Relaxed point defects in GaS (C2/m)

Each is one defect in a periodic cell, named by the atoms that it adds and removes. Nearby atoms may have rearranged, and its site needn't be the most stable one. Unless it was free, the lattice is the bulk crystal's, which may come from another functional.

One Ga vacancy (Ga23S24, charge +1, atomic moments summing to 1.4 μB), loosely relaxed in r2SCAN+rVV10:
47
Lattice="-7.9993 5.3698 -0.1372 -2.427 3.5799 9.0771 7.9993 8.9497 0.1372" pbc="T T T"
Ga -2.381 3.572 0.574
Ga -2.343 7.177 0.595
Ga 5.657 8.952 0.8
Ga -2.006 10.737 0.989
S -1.176 1.82 1.523
S -5.903 5.41 1.536
S -1.191 5.366 1.462
S -0.9 8.795 1.481
S -0.907 12.677 1.495
S 2.016 3.599 1.646
S 2.057 7.174 1.708
Ga -4.499 7.269 1.741
S 2.08 10.757 1.707
Ga -4.474 3.606 1.762
Ga 3.499 8.904 1.946
S -3.348 10.738 2.919
Ga -2.005 8.933 3.605
Ga -2.003 12.541 3.626
Ga -2.097 5.383 3.659
S -3.597 3.598 3.921
S -3.555 7.212 3.886
Ga 5.892 10.75 3.855
S 4.447 8.905 4.093
S -6.831 8.941 4.982
S 1.14 14.296 5.147
Ga -8.338 7.157 5.235
S 1.119 7.196 5.206
Ga -0.335 5.357 5.327
S 1.165 10.717 5.255
Ga -0.38 8.984 5.405
Ga -0.343 12.499 5.407
Ga -5.964 8.915 7.147
S -4.544 10.76 7.346
Ga -6.087 12.487 7.257
Ga 2.034 14.308 7.307
S -4.469 7.131 7.357
S -1.3 5.323 7.501
Ga 1.937 10.743 7.456
S -1.354 8.963 7.552
S 3.458 12.479 7.566
S -1.293 12.555 7.563
S -1.274 16.1 7.561
S -4.691 14.286 7.756
Ga -8.071 8.943 8.312
Ga -0.271 7.144 8.512
Ga -0.066 14.336 8.477
Ga -0.232 10.746 8.562

One Ga vacancy (Ga23S24, charge +3), loosely relaxed in r2SCAN+rVV10:
47
Lattice="-7.9993 5.3698 -0.1372 -2.427 3.5799 9.0771 7.9993 8.9497 0.1372" pbc="T T T"
S -4.853 9.05 0.339
Ga -2.4 3.593 0.628
Ga -1.977 6.991 0.561
Ga 5.653 8.923 0.906
Ga -1.9 10.791 0.987
Ga -4.201 7.052 1.483
S -0.827 8.798 1.487
S -1.248 1.822 1.566
S -0.967 5.212 1.559
S -5.929 5.553 1.554
S -0.834 12.718 1.571
S 2.122 10.773 1.722
Ga -4.512 3.695 1.807
S 2.037 7.139 1.812
Ga 3.459 8.867 2.068
S -3.319 10.77 2.856
Ga -2.037 8.931 3.53
Ga -2.129 5.399 3.638
S -3.581 7.238 3.744
Ga -2.019 12.546 3.671
Ga 5.829 10.78 3.906
S -3.646 3.646 3.967
S 4.418 8.907 4.182
S -6.865 8.971 4.979
Ga -8.359 7.161 5.238
S 1.112 14.302 5.155
S 1.133 10.679 5.268
Ga -0.5 5.2 5.383
Ga -0.567 9.144 5.431
Ga -0.339 12.5 5.44
S 0.759 7.19 5.904
Ga -6.026 9.015 7.161
S -4.438 10.755 7.31
Ga 1.995 14.344 7.295
S -4.567 7.186 7.383
S -1.683 5.118 7.486
S -1.666 9.147 7.538
Ga 1.891 10.644 7.477
Ga -5.801 12.533 7.6
S -1.197 12.508 7.623
S -1.271 16.1 7.58
S 3.284 12.465 7.664
S -4.485 14.371 7.731
Ga -0.785 7.115 7.885
Ga -8.152 8.988 8.329
Ga -0.11 14.344 8.512
Ga -0.231 10.636 8.677

One Ga vacancy (Ga23S24, charge -1), relaxed in r2SCAN+rVV10:
47
Lattice="-7.9993 5.3698 -0.1372 -2.427 3.5799 9.0771 7.9993 8.9497 0.1372" pbc="T T T"
Ga -2.377 3.572 0.585
Ga -2.365 7.166 0.569
Ga 5.583 8.958 0.767
Ga -2.08 10.74 0.987
S -1.161 5.366 1.44
S -1.188 1.793 1.498
S -5.897 5.409 1.531
S -0.943 8.827 1.452
S -0.961 12.679 1.482
Ga -4.476 3.605 1.734
S 1.992 3.571 1.682
S 2.011 7.17 1.742
Ga -4.499 7.304 1.712
S 2.072 10.765 1.698
Ga 3.46 8.847 1.923
S -3.344 10.73 2.982
Ga -2.05 5.389 3.641
Ga -1.968 8.935 3.609
Ga -2.004 12.541 3.63
Ga 5.902 10.74 3.825
S -3.569 3.607 3.897
S -3.523 7.201 3.864
S 4.445 8.914 4.078
S -6.822 8.945 4.998
Ga -8.336 7.165 5.225
S 1.168 7.188 5.211
S 1.179 10.729 5.246
S 1.135 14.294 5.153
Ga -0.321 5.377 5.348
Ga -0.343 8.967 5.421
Ga -0.359 12.49 5.421
Ga -5.96 8.944 7.166
S -4.495 10.75 7.312
Ga -6.089 12.471 7.301
Ga 2.027 14.288 7.32
S -4.494 7.131 7.36
S -1.323 5.325 7.497
Ga 1.906 10.777 7.483
S 3.489 12.491 7.535
S -1.316 8.949 7.569
S -1.335 12.557 7.56
S -1.255 16.103 7.555
S -4.694 14.312 7.759
Ga -8.076 8.973 8.311
Ga -0.083 14.304 8.475
Ga -0.199 7.14 8.56
Ga -0.194 10.746 8.614

One Ga vacancy (Ga23S24, charge -3), relaxed in r2SCAN+rVV10:
47
Lattice="-7.9993 5.3698 -0.1372 -2.427 3.5799 9.0771 7.9993 8.9497 0.1372" pbc="T T T"
Ga -2.317 3.594 0.621
Ga -2.361 7.17 0.645
Ga 5.604 8.914 0.752
Ga -3.297 10.732 1.037
S -1.148 1.789 1.478
S -5.956 5.339 1.526
S -1.11 5.368 1.515
S -1.319 9 1.498
S -1.264 12.525 1.487
S 2.06 3.518 1.696
Ga -4.456 3.594 1.716
Ga -4.504 7.184 1.741
S 1.977 7.281 1.666
S 2.043 10.812 1.655
Ga 3.46 8.932 1.844
Ga -2.086 12.526 3.646
Ga -2.047 5.386 3.694
Ga -2.077 8.982 3.678
Ga 5.932 10.714 3.793
S -3.52 10.752 3.766
S -3.545 3.58 3.885
S -3.569 7.135 3.916
S 4.416 8.982 3.993
S -6.803 8.941 5.019
S 1.149 10.738 5.141
S 1.192 7.141 5.154
Ga -8.31 7.158 5.208
S 1.194 14.324 5.153
Ga -0.295 5.38 5.382
Ga -0.329 8.92 5.38
Ga -0.353 12.525 5.356
Ga -5.92 8.95 7.195
Ga -5.843 12.604 7.189
S -4.387 14.308 7.193
Ga 2.125 10.627 7.321
Ga 2.06 14.294 7.33
S -4.45 7.142 7.391
S -4.44 10.706 7.402
S 3.535 12.525 7.514
S -1.255 16.119 7.523
S -1.184 5.391 7.557
S -1.162 8.933 7.606
S -1.205 12.511 7.552
Ga -8.052 8.959 8.31
Ga -0.076 14.315 8.442
Ga 0.102 7.221 8.587
Ga 0.064 10.706 8.573

One Ga vacancy (Ga23S24, charge +2, atomic moments summing to 0.7 μB), loosely relaxed in r2SCAN+rVV10:
47
Lattice="-7.9993 5.3698 -0.1372 -2.427 3.5799 9.0771 7.9993 8.9497 0.1372" pbc="T T T"
S -4.86 9.035 0.344
Ga -2.403 3.592 0.622
Ga -1.988 6.964 0.567
Ga 5.606 8.93 0.855
Ga -1.909 10.795 0.999
S -1.247 1.812 1.543
S -0.938 5.194 1.549
S -5.933 5.543 1.542
Ga -4.19 7.022 1.476
S -0.845 8.797 1.483
S -0.864 12.736 1.567
Ga -4.51 3.672 1.792
S 2.006 7.161 1.825
S 2.077 10.792 1.756
Ga 3.459 8.893 2.023
S -3.315 10.773 2.878
Ga -2.031 8.929 3.533
Ga -2.113 5.394 3.62
S -3.575 7.232 3.745
Ga -2.014 12.566 3.68
Ga 5.843 10.768 3.884
S -3.629 3.646 3.954
S 4.411 8.917 4.16
S -6.866 8.955 4.978
Ga -8.369 7.136 5.247
S 1.122 14.295 5.174
S 1.14 10.696 5.288
Ga -0.488 5.199 5.37
Ga -0.553 9.16 5.431
Ga -0.354 12.509 5.469
S 0.768 7.193 5.903
Ga -6.032 8.991 7.165
S -4.455 10.745 7.308
Ga 1.997 14.325 7.332
S -4.553 7.187 7.382
S -1.67 5.124 7.472
S -1.647 9.157 7.54
Ga 1.899 10.688 7.503
Ga -5.803 12.533 7.612
S -1.246 12.528 7.647
S 3.358 12.464 7.616
S -1.281 16.082 7.59
S -4.501 14.376 7.748
Ga -0.78 7.121 7.878
Ga -8.161 8.966 8.321
Ga -0.074 14.337 8.541
Ga -0.214 10.681 8.682

One Ga vacancy (Ga23S24, charge -2, atomic moments summing to 0.6 μB), relaxed in r2SCAN+rVV10:
47
Lattice="-7.9993 5.3698 -0.1372 -2.427 3.5799 9.0771 7.9993 8.9497 0.1372" pbc="T T T"
Ga -2.344 3.582 0.612
Ga -2.374 7.155 0.595
Ga 5.572 8.943 0.767
Ga -2.691 10.737 0.961
S -1.17 1.783 1.499
S -5.941 5.377 1.529
S -1.129 5.369 1.478
S -1.185 8.948 1.465
S -1.188 12.56 1.489
Ga -4.469 3.605 1.733
S 2.079 3.585 1.671
Ga -4.506 7.242 1.727
S 1.98 7.225 1.691
S 2.049 10.798 1.682
Ga 3.44 8.892 1.897
S -3.47 10.736 3.49
Ga -2.047 5.389 3.666
Ga -2.038 8.962 3.661
Ga -2.065 12.525 3.676
Ga 5.912 10.726 3.821
S -3.557 3.597 3.897
S -3.552 7.159 3.889
S 4.417 8.956 4.053
S -6.808 8.938 5.007
Ga -8.32 7.16 5.224
S 1.192 7.159 5.156
S 1.173 10.738 5.179
S 1.18 14.317 5.16
Ga -0.299 5.375 5.361
Ga -0.321 8.938 5.383
Ga -0.339 12.521 5.386
Ga -5.936 8.942 7.179
Ga -5.943 12.547 7.208
S -4.46 10.719 7.349
Ga 2.05 14.295 7.333
S -4.464 7.136 7.384
Ga 2.03 10.681 7.378
S -1.242 5.363 7.525
S 3.51 12.507 7.536
S -4.503 14.306 7.458
S -1.26 16.112 7.543
S -1.229 8.935 7.569
S -1.247 12.529 7.556
Ga -8.063 8.964 8.311
Ga -0.026 7.177 8.549
Ga -0.077 14.316 8.465
Ga -0.052 10.717 8.581

One S vacancy (Ga24S23, charge +2), relaxed in r2SCAN+rVV10:
47
Lattice="-7.9993 5.3698 -0.1372 -2.427 3.5799 9.0771 7.9993 8.9497 0.1372" pbc="T T T"
Ga -2.689 3.254 0.42
Ga -2.666 7.473 0.404
Ga -2.333 10.789 0.588
Ga 5.649 8.901 0.74
S -1.22 1.866 1.486
S -6.04 5.397 1.535
S -1.211 8.884 1.463
S -1.098 12.538 1.513
S 2.066 3.623 1.682
S 2.037 7.163 1.664
S 2.034 10.738 1.697
Ga -4.582 7.131 1.842
Ga -4.609 3.638 1.85
Ga 3.556 5.418 1.895
Ga 3.526 8.936 1.898
Ga -2.056 8.972 3.685
Ga -2.055 12.536 3.702
Ga 5.912 10.72 3.837
S -3.558 10.746 3.913
S -3.68 3.537 3.968
S -3.662 7.217 3.966
S 4.419 8.941 4.051
Ga -2.357 5.369 4.247
S -6.815 8.947 4.987
S 1.212 7.147 5.14
S 1.209 10.733 5.13
Ga -8.317 7.153 5.235
S 1.198 14.324 5.162
Ga -0.23 5.37 5.444
Ga -0.29 8.957 5.366
Ga -0.304 12.514 5.375
Ga -5.901 8.934 7.146
Ga -5.839 12.552 7.121
S -4.381 10.696 7.35
Ga 2.112 10.726 7.283
Ga 2.101 14.276 7.284
S -4.403 7.159 7.36
S -4.382 14.32 7.368
S 3.592 12.518 7.521
S -1.197 5.386 7.588
S -1.187 8.933 7.554
S -1.206 12.528 7.565
S -1.227 16.099 7.557
Ga -8.026 8.933 8.305
Ga 0.03 7.179 8.472
Ga 0.005 10.747 8.451
Ga -0.034 14.319 8.477

One S vacancy (Ga24S23, charge -2), loosely relaxed in r2SCAN+rVV10:
47
Lattice="-7.9993 5.3698 -0.1372 -2.427 3.5799 9.0771 7.9993 8.9497 0.1372" pbc="T T T"
Ga -2.498 3.723 0.628
Ga -2.352 10.718 0.645
Ga -2.37 7.189 0.691
Ga 5.53 9.003 0.708
S -1.282 1.859 1.413
Ga -4.722 4.306 1.484
S -1.07 5.389 1.547
S -1.214 12.604 1.474
S -5.89 8.779 1.603
S -1.063 9.018 1.555
S 2.054 10.893 1.621
S 2.078 7.129 1.707
Ga 3.522 5.264 1.927
Ga -4.445 6.807 1.933
Ga 3.436 9.059 1.883
Ga -2.043 5.333 3.715
Ga -1.98 8.995 3.724
Ga 5.856 10.842 3.746
Ga -2.088 12.582 3.679
S -3.62 3.646 3.827
S -3.538 10.754 3.935
S -3.41 7.213 4.007
S 4.4 8.993 4.029
S -6.798 8.941 4.987
Ga -8.312 7.164 5.063
S 1.191 14.303 5.063
S 1.187 7.116 5.204
S 1.22 10.727 5.17
Ga -0.336 5.302 5.418
Ga -0.273 8.93 5.426
Ga -0.305 12.517 5.357
Ga -6.046 8.924 7.245
Ga -5.914 12.43 7.238
Ga 2.09 10.717 7.332
Ga 2.051 14.371 7.273
S -1.347 15.987 7.303
S -4.46 7.161 7.377
S -4.431 10.676 7.413
S -4.466 14.265 7.417
S 3.514 12.534 7.503
S -1.245 5.258 7.613
S -1.177 8.866 7.618
S -1.192 12.469 7.557
Ga -0.072 14.383 8.422
Ga -0.016 7.006 8.534
Ga -8.21 8.686 8.456
Ga -0.007 10.69 8.496

One S vacancy (Ga24S23, charge -4), loosely relaxed in r2SCAN+rVV10:
47
Lattice="-7.9993 5.3698 -0.1372 -2.427 3.5799 9.0771 7.9993 8.9497 0.1372" pbc="T T T"
Ga -2.471 3.475 0.634
Ga -2.402 10.686 0.62
Ga -3.058 6.987 0.79
Ga 5.763 8.986 0.76
S -1.303 5.409 1.404
S -1.359 8.836 1.45
S -0.954 1.74 1.482
S -1.122 12.477 1.483
S 1.844 3.875 1.568
S 2.077 10.778 1.632
S 2.132 7.312 1.651
Ga -4.592 3.974 1.81
Ga 3.617 9.092 1.842
Ga 3.466 5.387 1.853
Ga -5.475 6.496 2.142
Ga -1.971 5.354 3.614
Ga -2.063 8.895 3.658
Ga -2.034 12.483 3.67
Ga 6.131 10.725 3.779
S -3.36 3.489 3.932
S -3.562 10.735 3.891
S -3.417 7.109 3.991
S 4.55 8.963 4.011
S -6.726 8.937 5.032
S 1.253 7.202 5.124
S 1.282 10.763 5.142
S 1.303 14.255 5.144
Ga -8.168 7.136 5.182
Ga -0.238 5.362 5.281
Ga -0.275 8.984 5.297
Ga -0.252 12.529 5.342
Ga -5.957 12.48 7.209
Ga -6.105 8.93 7.349
Ga 2.124 10.746 7.33
Ga 2.16 14.332 7.345
S -1.209 5.455 7.399
S -4.433 7.163 7.368
S -4.453 14.297 7.399
S -1.173 16.068 7.427
S -1.202 9.044 7.461
S -4.557 10.729 7.472
S 3.632 12.504 7.535
S -1.193 12.558 7.51
Ga -0.015 10.784 8.426
Ga 0.014 14.394 8.438
Ga -0.082 7.186 8.464
Ga -8.228 9.052 8.761

One S vacancy (Ga24S23, charge -3, atomic moments summing to 0.6 μB), loosely relaxed in r2SCAN+rVV10:
47
Lattice="-7.9993 5.3698 -0.1372 -2.427 3.5799 9.0771 7.9993 8.9497 0.1372" pbc="T T T"
Ga -2.401 3.525 0.625
Ga -2.397 10.704 0.612
Ga 5.736 8.989 0.744
Ga -2.956 7.058 0.751
S -1.008 1.76 1.506
S -1.28 5.429 1.462
S -1.322 8.869 1.457
S -1.132 12.503 1.475
S 1.876 3.826 1.614
Ga -4.624 3.869 1.632
S 2.062 10.759 1.617
S 2.106 7.284 1.656
Ga 3.594 9.057 1.842
Ga 3.477 5.389 1.872
Ga -5.324 6.681 2.176
Ga -2.036 5.353 3.662
Ga -2.061 8.935 3.657
Ga -2.047 12.508 3.662
S -3.524 3.551 3.849
Ga 6.008 10.778 3.798
S -3.57 10.755 3.9
S -3.441 7.154 3.994
S 4.499 8.966 4.015
S -6.757 8.938 5.004
S 1.19 7.166 5.148
S 1.264 10.757 5.143
S 1.245 14.294 5.116
Ga -8.245 7.167 5.203
Ga -0.293 8.983 5.32
Ga -0.267 12.526 5.335
Ga -0.304 5.333 5.371
Ga -5.955 8.928 7.238
Ga -5.936 12.483 7.198
Ga 2.108 10.743 7.326
Ga 2.14 14.332 7.307
S -4.382 7.126 7.365
S -4.493 10.739 7.448
S -4.452 14.303 7.39
S -1.204 8.988 7.491
S -1.216 12.533 7.504
S 3.611 12.511 7.516
S -1.168 16.097 7.486
S -1.141 5.329 7.573
Ga -0.033 10.758 8.432
Ga -0.006 14.348 8.413
Ga -0.039 7.156 8.505
Ga -7.963 8.912 8.691

One interstitial Ga atom (Ga25S24, charge +1), relaxed in r2SCAN+rVV10:
49
Lattice="-7.9993 5.3698 -0.1372 -2.427 3.5799 9.0771 7.9993 8.9497 0.1372" pbc="T T T"
Ga -2.295 3.591 0.572
Ga -2.44 7.072 0.575
Ga -2.479 10.705 0.617
Ga 5.626 9.019 0.684
S -1.139 1.789 1.483
S -5.998 5.352 1.515
S -1.135 5.388 1.503
S -1.277 8.89 1.541
S -1.273 12.53 1.51
S 2.19 10.788 1.583
S 1.992 3.575 1.701
Ga -4.398 3.694 1.724
S 2.021 7.208 1.735
Ga -4.535 7.152 1.766
Ga 3.57 8.912 1.907
Ga 3.44 5.367 1.951
Ga 0.066 10.723 2.858
Ga -2.084 5.376 3.695
Ga -2.171 8.926 3.774
Ga 5.911 10.751 3.805
Ga -2.157 12.522 3.763
S -3.59 3.587 3.898
S -3.649 7.12 3.921
S -3.66 10.736 3.965
S 4.386 8.981 4.071
S -6.829 8.949 4.99
S 1.146 14.293 5.11
Ga -8.333 7.166 5.194
S 1.153 7.184 5.174
S 1.163 10.724 5.289
Ga -0.329 5.374 5.368
Ga -0.37 12.535 5.433
Ga -0.387 8.923 5.46
Ga -5.946 8.923 7.149
Ga -5.949 12.507 7.193
Ga 2.111 14.317 7.244
S -4.431 7.156 7.35
S -4.474 10.715 7.378
Ga 2.114 10.722 7.431
S -4.443 14.281 7.437
S 3.579 12.532 7.494
S -1.275 16.102 7.518
S -1.26 5.368 7.553
S -1.27 8.959 7.638
S -1.269 12.52 7.609
Ga -8.065 8.944 8.293
Ga -0.023 14.342 8.338
Ga -0.062 7.148 8.486
Ga -0.046 10.743 8.512

One interstitial Ga atom (Ga25S24, charge +3), relaxed in r2SCAN+rVV10:
49
Lattice="-7.9993 5.3698 -0.1372 -2.427 3.5799 9.0771 7.9993 8.9497 0.1372" pbc="T T T"
Ga -2.286 3.653 0.535
Ga -2.289 7.159 0.533
Ga -2.467 10.585 0.54
Ga 5.509 8.92 0.818
S -5.726 5.389 1.418
S -1.126 5.367 1.467
S -1.139 8.976 1.485
S 2.036 3.586 1.632
S 2.01 10.779 1.626
S 1.947 7.153 1.689
Ga -4.359 7.326 1.737
S -1.202 1.683 1.756
Ga -4.39 3.435 1.751
S -1.193 12.648 1.786
Ga 3.444 5.419 1.927
Ga 3.383 8.926 1.955
Ga 0.247 14.308 2.594
Ga -2.092 5.387 3.668
Ga -2.081 8.971 3.695
S -3.725 3.672 3.921
S -3.579 7.177 3.899
S -3.739 10.656 3.927
Ga -2.382 12.499 3.916
S 4.168 8.963 4.15
Ga 5.633 10.769 4.051
S 0.8 14.301 4.904
S -6.882 8.887 4.965
S 1.193 7.164 5.117
S 1.111 10.801 5.167
Ga -0.313 5.387 5.319
Ga -8.524 7.263 5.296
Ga -0.321 8.947 5.359
Ga -0.553 12.399 5.461
Ga -5.867 8.922 7.076
Ga -5.911 12.509 7.127
S -4.388 7.103 7.325
S -4.417 10.712 7.321
Ga 2.017 10.733 7.331
S -4.449 14.343 7.376
Ga 2.11 14.289 7.407
S -1.25 5.374 7.511
S -1.274 8.93 7.531
S -1.346 12.515 7.643
S 3.556 12.505 7.612
S -1.327 16.128 7.626
Ga -8.015 8.976 8.147
Ga -0.038 7.17 8.409
Ga -0.139 14.313 8.385
Ga -0.106 10.712 8.471

One interstitial Ga atom (Ga25S24, charge -1), loosely relaxed in r2SCAN+rVV10:
49
Lattice="-7.9993 5.3698 -0.1372 -2.427 3.5799 9.0771 7.9993 8.9497 0.1372" pbc="T T T"
Ga -2.495 10.854 0.633
Ga -2.398 3.536 0.675
Ga -2.401 7.145 0.697
Ga 5.517 9.002 0.864
S 1.354 6.569 1.168
S -1.113 1.818 1.533
S -1.301 9.035 1.512
S -1.177 12.566 1.504
S -5.951 5.376 1.593
S 2.012 10.831 1.62
S 2.063 3.559 1.701
S -1.312 5.333 1.671
Ga -4.494 3.576 1.814
Ga -4.499 7.173 1.827
Ga 3.34 5.565 1.862
Ga 3.476 8.852 2.216
Ga 1.17 8.292 2.823
Ga -2.02 12.563 3.697
Ga -2.155 5.412 3.836
Ga -2.18 9.087 3.755
S -3.668 10.899 3.897
Ga 6.068 10.862 3.869
S -3.589 3.579 3.989
S -3.63 7.233 3.999
S 4.686 9.082 4.25
Ga -0.143 8.933 5.092
S -6.707 9.019 5.088
S 1.322 10.8 5.119
S 1.259 14.359 5.155
S 1.326 7.039 5.275
Ga -8.195 7.238 5.25
Ga -0.233 12.544 5.314
Ga -0.304 5.367 5.446
S -1.122 8.845 7.271
Ga -5.858 8.963 7.259
Ga 2.084 10.753 7.317
Ga -5.836 12.47 7.317
Ga 2.105 14.31 7.341
S -4.448 14.337 7.437
S -4.415 7.145 7.467
S -4.329 10.699 7.519
S -1.233 12.575 7.458
S -1.17 16.138 7.541
S -1.211 5.347 7.632
S 3.552 12.522 7.618
Ga -0.109 10.717 8.293
Ga -7.99 8.949 8.384
Ga -0.022 7.176 8.474
Ga -0.013 14.319 8.457

One interstitial Ga atom (Ga25S24, charge -3), relaxed in r2SCAN+rVV10:
49
Lattice="-7.9993 5.3698 -0.1372 -2.427 3.5799 9.0771 7.9993 8.9497 0.1372" pbc="T T T"
Ga -2.357 3.562 0.555
Ga -2.402 7.14 0.603
Ga -2.399 10.685 0.664
Ga 5.283 8.997 0.981
S 1.825 11.031 1.345
S -1.158 1.774 1.396
S -6.009 5.338 1.424
S -1.268 12.557 1.437
S -1.157 5.355 1.465
Ga -4.505 3.552 1.636
S 2.041 7.011 1.646
S -1.237 8.877 1.588
Ga -4.532 7.061 1.707
S 2.026 3.485 1.766
Ga 3.493 5.302 1.929
Ga 3.317 8.968 2.553
Ga 1.151 9.6 3.536
Ga -2.058 5.345 3.643
Ga -1.765 12.355 3.707
S -3.458 3.511 3.792
S -3.726 6.977 3.849
Ga -2.249 8.779 3.793
Ga 6.18 10.779 3.764
S -3.595 10.727 3.91
S 5.048 8.87 4.408
S -6.647 5.548 4.865
S -6.686 9.197 4.988
Ga -8.053 7.279 5.074
S 1.954 11.344 5.141
S 1.026 7.378 5.33
Ga -0.331 5.482 5.369
Ga -0.327 11.47 5.406
Ga -0.721 9.074 5.594
Ga 2.059 14.313 7.139
Ga -5.916 8.975 7.16
S -4.448 7.179 7.343
Ga 2.109 10.708 7.3
Ga -5.979 12.559 7.29
S -1.222 16.144 7.279
S -4.467 10.767 7.401
S -1.272 5.347 7.543
S -1.209 12.415 7.505
S -4.423 14.259 7.465
S 3.457 12.562 7.789
S -1.456 8.834 7.857
Ga -8.081 8.887 8.217
Ga -0.062 14.307 8.244
Ga -0.123 7.123 8.548
Ga -0.058 10.629 8.452

One interstitial Ga atom (Ga25S24, charge +2, atomic moments summing to 0.7 μB), relaxed in r2SCAN+rVV10:
49
Lattice="-7.9993 5.3698 -0.1372 -2.427 3.5799 9.0771 7.9993 8.9497 0.1372" pbc="T T T"
Ga -2.28 3.59 0.561
Ga -2.4 7.071 0.587
Ga -2.508 10.726 0.623
Ga 5.686 9.006 0.675
S -1.131 1.784 1.481
S -5.961 5.378 1.517
S -1.12 5.388 1.513
S -1.262 8.983 1.642
S 2.267 10.768 1.573
S -1.241 12.474 1.617
S 1.979 3.569 1.701
Ga -4.363 3.733 1.74
S 2.014 7.208 1.686
Ga -4.514 7.19 1.784
Ga 3.61 8.843 1.905
Ga 3.406 5.36 1.956
Ga 0.196 10.72 2.689
Ga -2.07 5.374 3.712
Ga 5.922 10.753 3.814
Ga -2.235 12.521 3.836
S -3.58 3.587 3.909
S -3.672 7.1 3.939
Ga -2.257 8.925 3.853
S -3.734 10.74 3.985
S 4.359 8.996 4.072
S -6.809 8.95 4.997
S 1.138 14.274 5.109
Ga -8.315 7.172 5.201
S 1.139 7.2 5.173
S 1.047 10.717 5.156
Ga -0.314 5.368 5.376
Ga -0.422 12.561 5.435
Ga -0.448 8.888 5.473
Ga -5.921 8.93 7.155
Ga -5.956 12.508 7.195
Ga 2.132 14.303 7.231
S -4.419 7.145 7.346
S -4.448 10.735 7.39
Ga 2.096 10.719 7.361
S -4.452 14.294 7.44
S 3.594 12.499 7.475
S -1.258 16.107 7.528
S -1.264 5.359 7.552
S -1.297 12.537 7.614
S -1.298 8.947 7.651
Ga -8.045 8.954 8.292
Ga -0.013 14.339 8.307
Ga -0.072 7.138 8.483
Ga -0.078 10.746 8.454

One interstitial Ga atom (Ga25S24, charge -2, atomic moments summing to 0.6 μB), relaxed in r2SCAN+rVV10:
49
Lattice="-7.9993 5.3698 -0.1372 -2.427 3.5799 9.0771 7.9993 8.9497 0.1372" pbc="T T T"
Ga -2.317 3.582 0.555
Ga -2.396 7.141 0.631
Ga -2.388 10.697 0.676
Ga 5.437 8.967 0.884
S -1.148 1.777 1.422
S -6.007 5.315 1.444
S 2.014 10.896 1.399
S -1.133 5.375 1.49
S -1.215 12.535 1.478
S 2.053 7.064 1.635
S -1.244 8.897 1.628
Ga -4.447 3.598 1.656
Ga -4.543 7.072 1.717
S 2.012 3.505 1.766
Ga 3.494 5.307 1.928
Ga 3.376 8.96 2.223
Ga 1.242 9.484 3.646
Ga -2.064 5.379 3.659
Ga -1.891 12.398 3.737
S -3.465 3.547 3.816
Ga -2.303 8.785 3.82
Ga 6.109 10.771 3.788
S -3.76 6.986 3.868
S -3.652 10.732 3.929
S 4.792 8.905 4.26
S -6.664 5.54 4.866
S -6.746 9.165 4.997
Ga -8.108 7.235 5.104
S 1.914 11.363 5.11
Ga -0.358 5.471 5.391
S 1.005 7.372 5.359
Ga -0.374 11.533 5.402
Ga -0.755 9.088 5.603
Ga 2.116 14.312 7.119
Ga -5.926 8.972 7.16
S -4.428 7.191 7.343
Ga 2.133 10.715 7.272
Ga -5.981 12.558 7.315
S -1.229 16.104 7.346
S -4.477 10.769 7.42
S -1.192 12.419 7.505
S -4.42 14.262 7.471
S -1.286 5.339 7.568
S 3.537 12.544 7.712
S -1.453 8.853 7.853
Ga -8.08 8.884 8.236
Ga -0.001 14.3 8.215
Ga -0.033 10.627 8.419
Ga -0.132 7.121 8.55

One interstitial S atom (Ga24S25, charge +2), relaxed in r2SCAN+rVV10:
49
Lattice="-7.9993 5.3698 -0.1372 -2.427 3.5799 9.0771 7.9993 8.9497 0.1372" pbc="T T T"
S 4.005 9.864 0.073
Ga 6.252 9.076 0.477
Ga -2.448 10.701 0.549
Ga -2.389 7.172 0.614
Ga -2.445 3.589 0.666
S -1.032 1.907 1.537
S -1.201 5.389 1.512
S -1.191 8.99 1.504
S -1.277 12.569 1.455
S -5.994 5.465 1.607
S 1.982 7.194 1.65
S 2.022 3.645 1.709
Ga -4.581 3.639 1.812
Ga -4.485 7.241 1.801
Ga 3.496 5.407 1.92
S 1.63 10.968 1.972
Ga 3.003 9.136 2.165
Ga -2.083 5.422 3.701
Ga -2.083 8.988 3.713
Ga -2.125 12.558 3.679
Ga 5.948 10.782 3.845
S -3.571 3.595 3.92
S 4.401 9.02 3.932
S -3.6 10.79 3.925
S -3.591 7.203 3.955
S -6.82 8.932 5.044
S 1.175 7.157 5.148
S 1.158 10.753 5.18
Ga -8.29 7.159 5.291
S 1.179 14.273 5.306
Ga -0.332 5.372 5.387
Ga -0.336 8.935 5.404
Ga -0.366 12.51 5.399
Ga -5.411 5.215 6.928
Ga -5.912 8.946 7.185
Ga -5.934 12.478 7.165
Ga 2.161 10.704 7.29
S 3.953 12.326 7.266
S -4.439 10.706 7.396
S -4.423 14.252 7.358
S -4.397 7.158 7.454
S -1.224 5.357 7.596
S -1.219 8.956 7.593
S -1.388 12.438 7.565
S -1.142 16.096 7.648
Ga -7.969 9.013 8.416
Ga 0.024 10.755 8.436
Ga -0.03 7.174 8.492
Ga -0.664 14.219 8.76
